Relaxed structures: amorphous Zn55Al23Sn15Ga7 oxide

A learned potential made each cell by melting and quenching, and DFT then relaxed it at 0 K.

A cell of the glass, with its volume free (Al11Ga3O57Sn6Zn24), relaxed in r2SCAN+rVV10:
101
Lattice="10.7703 0 0 0 10.7703 0 0 0 10.7703" pbc="T T T"
O 3.522 7.197 0.095
O 8.724 8.246 0.227
O 10.229 0.409 0.292
O 4.371 1.511 0.514
Zn 8.698 6.298 0.574
Al 2.863 0.602 0.695
O 5.581 4.195 0.761
O 7.141 1.047 0.98
Zn 2.196 5.96 0.99
Sn 10.149 9.331 1.041
O 3.009 9.749 1.273
Sn 3.798 3.325 1.375
O 6.192 8.955 1.423
Zn 9.014 1.5 1.459
Zn 4.431 8.235 1.533
O 10.288 3.096 1.636
O 2.26 1.858 1.752
Al 7.049 10.348 2.005
O 7.965 5.338 2.096
Zn 6.783 3.654 2.186
O 8.817 10.365 2.396
O 2.418 4.281 2.586
O 1.533 6.775 2.588
Zn 2.116 8.629 2.793
O 0.336 9.294 2.781
O 8.088 2.443 3.072
Sn 1.089 2.757 3.087
O 4.992 3.296 3.105
Zn 9.185 4.153 3.169
O 6.385 0.06 3.549
O 3.912 8.217 3.518
Zn 7.628 6.494 3.657
O 0.557 0.979 4.009
O 0.196 4.291 4.05
Ga 1.597 5.623 3.992
Ga 10.066 10.238 4.036
Al 7.561 1.24 4.249
O 8.475 8.111 4.214
Zn 4.736 9.861 4.154
O 3.503 0.515 4.269
Zn 4.858 4.744 4.411
Zn 4.779 1.893 4.476
O 8.397 4.959 4.763
O 5.949 6.226 4.867
O 8.714 0.257 5.111
Al 2.013 0.86 5.098
O 2.136 2.621 5.086
O 3.023 5.205 5.124
O 6.514 1.946 5.382
Zn 4.422 7.41 5.357
Zn 7.39 9.149 5.352
O 0.705 6.399 5.637
Zn 9.803 7.651 5.604
O 10.705 9.357 5.594
Zn 9.993 4.993 5.828
O 5.47 9.108 5.84
O 4.718 3.469 6.069
Al 3.006 3.726 6.104
Zn 7.245 5.537 6.208
O 1.93 0.074 6.652
O 8.818 6.605 6.921
O 3.386 7.238 6.941
Al 1.71 6.865 7.06
Al 0.629 9.75 7.15
Zn 8.801 0.236 7.18
Sn 6.031 2.429 7.237
O 9.931 3.79 7.279
O 7.686 9.43 7.292
O 4.828 0.808 7.394
O 7.105 4.256 7.685
O 7.902 1.779 7.833
O 2.641 3.429 7.804
Sn 5.636 9.731 7.809
O 0.807 8.153 7.878
Zn 0.786 3.71 8.133
O 10.492 0.091 8.192
Zn 3.081 0.415 8.194
Zn 7.801 7.438 8.219
Al 8.592 3.324 8.269
O 1.639 5.697 8.473
O 6.012 7.955 8.707
O 3.745 9.396 8.749
O 4.641 5.316 8.828
Zn 4.197 7.271 8.794
Al 3.049 4.674 9.035
O 5.706 2.718 9.246
Zn 0.357 6.951 9.534
Al 0.303 0.934 9.633
O 0.113 2.69 9.641
O 6.356 10.447 9.559
Sn 6.332 4.638 9.705
O 2.033 0.596 9.871
O 7.433 6.246 9.882
O 8.435 3.639 10.027
Zn 2.577 8.894 10.243
Ga 5.98 1.249 10.361
Zn 6.852 8.659 10.405
O 2.725 4.297 10.708
O 10.468 5.528 10.719
O 0.77 8.414 10.706
Al 10.088 3.81 10.767

A cell of the glass, with its volume free (Al9Ga3O56Sn7Zn24), relaxed in r2SCAN+rVV10:
99
Lattice="10.4628 0 0 0 10.4628 0 0 0 10.4628" pbc="T T T"
O 9.618 2.81 0.004
O 0.312 9.485 0.29
O 4.346 0.487 0.42
Al 2.774 4.611 0.366
Zn 1.452 7.23 0.648
Zn 7.877 2.981 0.739
O 1.045 4.264 0.675
Al 4.576 9.232 0.742
Sn 7.341 6.601 0.752
O 2.876 8.759 0.863
O 6.085 3.4 0.961
Al 1.848 10.266 0.959
O 8.749 5.199 1.089
Sn 8.897 9.978 1.063
O 2.016 1.518 1.401
Zn 5.503 1.613 1.403
O 7.451 1.183 1.671
Sn 0.428 2.603 1.74
O 3.606 4.509 1.892
O 8.168 8.378 1.989
O 9.857 0.765 2.392
O 5.186 8.954 2.4
O 6.51 5.966 2.469
O 1.552 6.648 2.497
Zn 5.438 4.224 2.586
O 9.402 3.327 2.935
Zn 2.862 8.188 2.913
O 1.84 9.846 2.858
Zn 8.307 4.991 3.139
O 4.674 1.285 3.158
Zn 2.792 1.494 3.305
O 1.637 3.098 3.419
Sn 8.157 1.64 3.532
Sn 2.684 5.031 3.555
Zn 5.588 7.26 3.56
Al 5.406 10.253 3.671
O 6.94 3.374 3.81
Zn 8.205 8.636 3.924
Zn 0.319 6.834 3.95
O 3.748 6.83 4.025
O 7.139 10.402 4.072
O 8.948 6.517 4.2
O 4.387 4.23 4.418
Ga 1.012 9.9 4.493
Zn 0.116 3.251 4.708
O 1.07 5.172 4.709
O 6.843 7.59 5.016
O 9.721 9.425 5.042
O 4.552 9.654 5.073
O 1.918 0.868 5.242
O 9.259 1.779 5.161
O 1.558 8.154 5.168
Sn 5.93 3.761 5.582
Al 8.126 6.524 5.866
Zn 3.268 7.345 5.885
O 5.616 1.868 6.041
O 7.717 4.748 6.023
Zn 3.819 0.784 6.051
Zn 6.007 8.917 6.185
Zn 8.96 0.299 6.415
Zn 0.131 8.23 6.457
Zn 0.836 5.267 6.612
O 0.077 3.5 6.776
O 9.78 6.433 6.752
Zn 1.157 1.81 6.882
O 2.584 5.79 7.09
O 4.683 7.729 7.189
O 7.2 10.121 7.2
Ga 8.776 3.889 7.328
O 5.319 4.59 7.338
O 2.96 2.285 7.366
O 7.597 7.203 7.492
Ga 6.414 1.309 7.626
Zn 3.44 4.144 7.63
O 8.054 2.266 7.75
O 0.027 0.546 7.798
O 4.354 0.027 7.858
Zn 5.907 6.378 8.041
O 10.057 8.538 8.218
O 2.273 8.622 8.377
Al 4.046 8.843 8.4
Al 9.21 6.925 8.536
Zn 1.962 6.72 8.661
O 8.922 4.971 8.811
Zn 7.241 9.032 8.879
Al 0.811 9.678 8.876
Zn 9.286 1.467 9.05
O 5.596 2.093 9.044
Sn 3.642 1.466 9.19
O 1.973 0.428 9.611
Zn 5.558 3.972 9.599
O 3.481 3.511 9.655
O 0.222 6.407 9.695
O 5.287 8.649 9.706
O 8.172 0.078 9.8
O 6.081 5.794 9.88
O 8.266 7.72 9.916
O 2.924 6.201 10.206
Al 9.981 4.81 10.281

A cell of the glass, with its volume free (Al10Ga4O57Sn6Zn24), relaxed in r2SCAN+rVV10:
101
Lattice="10.5551 0 0 0 10.5551 0 0 0 10.5551" pbc="T T T"
Zn 9.402 7.293 0.005
O 10.529 1.157 0.192
O 1.212 6.833 0.193
Zn 6.377 6.807 0.297
O 4.621 7.667 0.373
O 3.775 4.725 0.586
Zn 8.231 3.99 0.679
Zn 1.279 8.795 0.659
O 2.616 1.953 0.788
Zn 2.976 6.382 1.204
O 6.973 5.282 1.288
Sn 0.789 2.511 1.41
O 5.155 0.123 1.485
Zn 0.138 5.621 1.497
O 8.344 10.455 1.651
O 5.899 2.658 1.921
Zn 5.323 4.455 1.851
Zn 4.175 1.829 1.999
O 9.758 3.701 2.03
O 9.334 6.99 1.967
O 6.726 7.896 2.078
Sn 4.987 8.804 2.058
O 3.033 8.268 2.235
O 0.651 9.512 2.388
Zn 7.006 1.258 2.514
Zn 8.423 8.68 2.601
O 1.639 5.373 2.661
Zn 7.719 6.125 2.897
Zn 9.93 0.227 3.096
O 4.291 5.61 3.107
O 0.74 1.772 3.27
O 3.169 2.874 3.358
Al 2.053 9.21 3.381
Al 2.944 4.566 3.586
O 8.604 1.502 3.834
Ga 9.232 3.229 3.886
O 2.91 0.11 3.961
O 7.807 4.396 3.984
O 4.942 8.791 4.109
O 6.271 0.78 4.336
Al 2.248 1.731 4.323
Zn 3.797 7.048 4.255
Zn 1.117 6.319 4.354
O 8.782 9.511 4.392
O 1.982 8.03 4.666
O 7.39 6.92 4.759
Al 7.815 0.309 5.176
O 2.339 4.905 5.188
Sn 4.705 10.491 5.245
O 10.081 6.341 5.285
O 10.07 3.469 5.52
Ga 7.288 5.225 5.546
Zn 9.026 7.913 5.516
Zn 6.008 7.917 5.625
O 4.004 1.776 5.75
O 1.51 1.946 5.925
O 5.598 4.771 6.097
O 4.172 7.111 6.104
Zn 5.404 2.892 6.205
O 6.559 9.816 6.315
Al 10.034 5.008 6.386
O 8.637 1.093 6.559
Zn 2.564 8.2 6.611
Ga 10.387 1.748 6.709
Zn 2.176 3.8 6.744
O 3.564 9.847 6.763
O 8.406 5.117 7.018
Zn 2.696 0.903 7.203
O 8.906 8.649 7.336
O 6.388 7.243 7.505
O 6.606 2.517 7.631
Sn 4.765 5.923 7.629
O 0.987 7.9 7.634
O 0.508 0.18 7.741
O 0.64 4.928 7.769
O 3.459 4.426 8.078
Al 10.426 9.133 8.082
Al 8.136 1.833 8.229
Sn 7.106 9.05 8.201
O 9.75 2.672 8.255
O 2.195 2.157 8.555
Zn 7.776 6.006 8.585
O 3.473 7.168 8.626
Zn 1.571 6.525 8.827
O 7.919 0.223 9.111
Al 10.36 4.089 9.113
O 6.029 5.085 9.07
O 5.356 9.588 9.111
Al 6.215 3.336 9.157
Al 3.941 8.593 9.537
Zn 1.49 0.612 9.551
O 4.864 2.394 9.737
O 7.68 7.716 9.722
O 7.705 2.749 9.883
Sn 3.094 3.389 9.855
O 9.27 5.271 9.887
O 10.143 9.09 9.911
O 2.602 9.623 10.011
Zn 5.337 0.622 10.161
O 1.014 3.888 10.417
Ga 9.098 10.551 10.553

A cell of the glass, with its volume free (Al10Ga2O56Sn7Zn24), relaxed in r2SCAN+rVV10:
99
Lattice="10.5907 0 0 0 10.5907 0 0 0 10.5907" pbc="T T T"
Al 8.7 2.095 0.065
Zn 2.735 5.992 0.326
O 10.493 1.541 0.378
O 4.912 6.945 0.507
O 3.984 9.43 0.458
Sn 4.569 0.753 0.786
O 7.339 8.116 0.876
Al 6.752 3.406 1.087
O 1.859 7.714 1.14
Al 5.512 8.59 1.056
Zn 3.78 3.771 1.173
O 10.347 9.539 1.192
O 9.38 6.207 1.253
Zn 8.094 10.049 1.374
O 2.008 3.09 1.466
O 6.702 5.086 1.471
O 6.133 10.321 1.453
O 5.257 2.639 1.648
Al 7.714 6.541 1.617
Zn 10.505 7.671 1.615
O 8.185 2.567 1.763
O 3.275 5.476 2.248
O 3.385 0.934 2.391
Zn 5.25 6.033 2.584
Zn 3.055 7.678 2.647
O 4.891 8.185 2.757
Zn 0.474 10.136 2.802
O 9.001 0.148 3.034
Ga 1.938 2.034 3.101
O 7.181 6.851 3.276
Zn 4.901 1.914 3.481
O 10.145 8.303 3.544
Sn 8.799 2.103 3.644
O 0.221 2.621 3.606
O 3.219 3.162 4.047
Al 2.972 4.95 3.951
O 1.573 0.287 4.191
Zn 6.162 8.307 4.164
O 6.7 2.131 4.369
Zn 8.078 5.649 4.352
O 2.354 8.16 4.396
O 1.351 5.504 4.46
O 4.478 5.651 4.494
Al 9.075 9.665 4.508
O 8.67 3.876 4.557
O 7.39 9.509 4.863
Zn -0.001 4.127 5.016
O 4.467 0.65 5.067
Sn 0.562 7.322 5.087
Sn 3.365 9.597 5.325
Zn 6.446 0.52 5.44
O 9.308 0.958 5.397
O 9.413 6.422 5.584
O 10.35 9.29 5.757
Zn 3.688 2.339 5.892
Zn 6.907 3.545 5.883
O 4.939 8.421 5.894
Sn 0.645 0.546 6.095
O 6.965 5.553 6.073
Zn 5.112 6.323 6.125
O 1.766 2.218 6.177
Al 8.232 6.46 6.938
O 2.38 10.292 6.91
O 10.481 3.998 6.972
O 0.969 7.41 7.037
O 4.96 3.06 7.137
Zn 8.472 0.949 7.324
O 2.633 4.69 7.325
O 7.999 8.148 7.331
Zn 6.233 9.059 7.327
O 6.611 0.345 7.358
O 7.711 2.72 7.415
Al 1.434 3.421 7.401
Zn 10.017 8.529 7.558
O 10.234 0.398 7.926
O 5.048 5.993 8.018
Zn 8.929 3.94 8.123
Zn 1.816 6.237 8.199
Ga 4.218 4.347 8.261
Zn 6.107 1.935 8.517
O 8.605 5.829 8.52
Zn 2.763 0.736 8.63
O 1.73 2.467 8.849
O 5.897 8.457 9.141
Al 4.809 7.104 9.348
O 3.026 7.437 9.267
Zn 7.822 8.195 9.441
O 4.4 1.321 9.496
O 9.777 8.436 9.452
O 1.731 10.073 9.717
O 1.098 5.266 9.949
Sn 10.353 10.348 9.936
O 9.527 3.614 9.999
O 3.848 4.518 10.034
Zn 9.771 5.792 10.014
O 7.036 2.696 10.115
O 8.407 0.36 10.175
Al 2.542 8.71 10.404
Sn 0.874 3.242 10.463

A cell of the glass, with its volume free (Al10Ga4O57Sn6Zn24), relaxed in r2SCAN+rVV10:
101
Lattice="10.5551 0 0 0 10.5551 0 0 0 10.5551" pbc="T T T"
O 2.715 6.382 0.131
O 3.904 1.196 0.278
Sn 10.51 1.818 0.317
O 5.167 6.703 0.559
O 2.723 8.962 0.599
O 9.054 0.475 0.709
O 4.316 3.844 0.691
Zn 0.548 4.999 0.788
O 9.806 3.497 1.183
Al 3.709 7.567 1.309
Zn 0.904 8.408 1.275
Sn 5.888 5.031 1.448
Al 4.767 2.202 1.46
Zn 2.584 0.208 1.583
Zn 8.62 7.188 1.639
O 6.428 3.038 1.741
Zn 6.206 9.643 1.711
O 1.244 1.647 1.78
O 10.553 6.677 1.775
O 1.863 4.676 2.323
O 7.647 5.627 2.295
O 4.906 8.431 2.368
Zn 9.197 10.101 2.495
O 5.651 0.792 2.564
O 7.796 8.741 2.61
O 0.365 9.447 2.747
O 2.739 7.31 2.855
O 3.861 2.388 3.024
Zn 0.507 2.987 3.009
O 4.683 5.019 3.146
Ga 1.207 6.289 3.167
Al 3.211 3.998 3.308
O 3.078 10.333 3.412
O 8.603 1.108 3.54
Sn 6.95 2.18 3.455
O 9.974 4.343 3.848
Al 8.419 5.1 3.802
Al 4.374 0.889 4.099
Sn 3.938 8.469 4.115
Zn 7.17 7.994 4.31
Zn 1.293 9.917 4.334
O 0.628 1.465 4.497
O 7.287 3.905 4.5
O 2.116 3.783 4.718
Zn 5.542 5.211 4.895
O 8.147 6.424 4.892
O 0.835 6.597 4.892
Al 9.605 0.909 4.981
O 5.829 1.754 5.046
O 5.061 9.902 4.998
O 5.311 7.183 5.066
Zn 0.471 4.8 5.462
O 10.09 9.872 5.543
O 2.548 8.863 5.614
O 3.478 1.4 5.692
Ga 1.853 2.214 5.658
Zn 6.733 0.179 6.11
O 4.53 4.108 6.094
O 7.452 8.91 6.128
O 8.539 1.474 6.229
Zn 7.97 3.332 6.41
Zn 1.309 7.554 6.454
Al 5.03 2.308 6.743
Al 9.112 9.054 6.728
Zn 3.726 10.182 6.651
O 9.533 4.462 6.841
Zn 8.557 6.185 6.779
Zn 5.896 7.734 6.857
O 0.815 2.292 7.191
O 1.726 4.979 7.195
O 9.874 7.573 7.248
Al 3.355 4.355 7.339
O 5.453 0.629 7.453
O 6.472 3.098 7.524
Zn 9.771 1.27 7.817
O 6.9 6.338 7.777
O 3.634 2.722 8.013
O 8.947 10.106 8.161
Sn 0.369 3.979 8.312
O 1.835 7.711 8.328
Zn 6.103 4.663 8.443
O 3.232 10.393 8.516
O 4.935 8.098 8.569
O 4.013 5.293 8.716
Ga 3.42 7.126 9.019
Zn 10.432 7.202 9.11
Zn 5.15 10.178 9.116
O 9.544 2.677 9.205
Ga 2.891 1.563 9.262
Zn 1.734 9.493 9.373
O 1.14 0.9 9.559
O 10.161 5.373 9.587
Zn 6.49 7.075 9.664
O 1.777 3.691 9.874
Sn 8.563 9.55 10.021
O 10.542 8.855 10.131
O 6.892 4.896 10.212
Al 3.179 4.702 10.277
O 8.242 7.6 10.304
Zn 8.583 4.157 10.368
O 6.585 9.864 10.352

A cell of the glass, with its volume free (Al10Ga2O56Sn7Zn24), relaxed in r2SCAN+rVV10:
99
Lattice="10.6496 0 0 0 10.6496 0 0 0 10.6496" pbc="T T T"
Zn 10.454 9.134 0.257
O 3.663 1.158 0.407
O 6.835 7.345 0.428
Zn 9.247 3.554 0.748
Zn 3.837 7.377 0.848
Zn 1.735 0.969 0.913
Sn 1.683 4.291 0.879
O 2.341 6.193 0.875
O 10.579 5.279 0.987
O 6.287 0.437 1.067
O 5.262 5.494 1.068
O 0.467 2.649 1.229
Al 7.884 10.461 1.48
Al 4.878 1.32 1.702
O 5.72 2.863 1.99
O 3.086 3.491 1.968
Zn 0.821 6.778 2.045
Al 6.193 6.839 1.973
O 10.558 8.429 2.027
Al 4.657 4.239 2.115
O 8.826 1.059 2.255
O 4.771 7.73 2.544
O 1.171 0.483 2.735
O 9.086 3.627 2.747
O 7.763 9.126 2.675
Zn 7.382 2.411 2.861
Sn 10.425 1.981 3.078
O 4.031 0.971 3.197
O 7.039 5.984 3.232
O 1.672 5.967 3.622
O 4.311 4.948 3.711
Zn 3.486 6.883 3.691
Sn 9.474 8.586 3.68
Al 2.399 1.028 3.855
O 9.839 6.635 3.978
O 6.77 1.006 4.223
O 1.507 2.565 4.208
Zn 2.544 4.183 4.163
Sn 8.573 5.09 4.18
Zn 6.719 9.675 4.215
O 7.256 3.599 4.595
Zn 5.869 4.968 4.787
O 0.106 9.57 4.857
Zn 4.895 1.131 5.019
O 9.602 1.689 5.013
Al 0.677 5.902 5.141
O 10.25 4.451 5.208
O 3.091 7.618 5.432
O 8.194 8.816 5.365
O 2.921 0.508 5.47
O 5.363 9.859 5.641
Sn 7.51 1.971 5.858
O 7.641 5.96 5.947
O 2.169 5.179 6.007
Al 10.258 2.947 6.138
Zn 1.111 8.57 6.147
Zn 3.572 9.364 6.184
Zn 9.535 10.425 6.164
O 5.642 2.423 6.426
O 0.141 6.971 6.446
O 4.995 5.246 6.505
Zn 8.961 7.308 6.586
Al 3.628 6.454 6.694
Zn 2.584 1.747 6.855
O 7.715 0.287 6.975
O 8.732 3.015 7.045
O 0.987 2.763 7.144
Al 6.435 6.292 7.237
O 5.195 7.616 7.214
Sn 6.507 9.317 7.203
O 2.256 8.996 7.591
O 3.512 3.34 7.676
Al 5.266 3.682 7.67
O 10.362 0.16 7.786
Sn 1.789 4.465 7.951
O 7.614 7.755 8.01
O 2.869 6.161 8.293
O 6.492 4.915 8.397
O 3.173 0.764 8.485
Zn 1.425 10.477 8.531
O 10.587 4.837 8.635
Zn 8.511 3.845 8.703
O 6.045 10.056 9.047
Zn 2.014 7.682 9.155
O 5.436 2.668 9.251
Zn 9.594 0.801 9.408
Ga 3.633 2.288 9.472
Zn 4.161 10.101 9.637
O 0.1 7.65 9.693
Zn 6.691 1.313 9.849
O 2.235 3.52 9.799
Zn 7.368 8.649 9.881
O 8.453 2.245 9.991
Ga 10.059 6.003 9.963
O 8.454 5.047 10.239
Zn 6.558 5.531 10.249
O 0.656 0.095 10.297
O 3.222 8.662 10.313
O 8.606 9.937 10.606
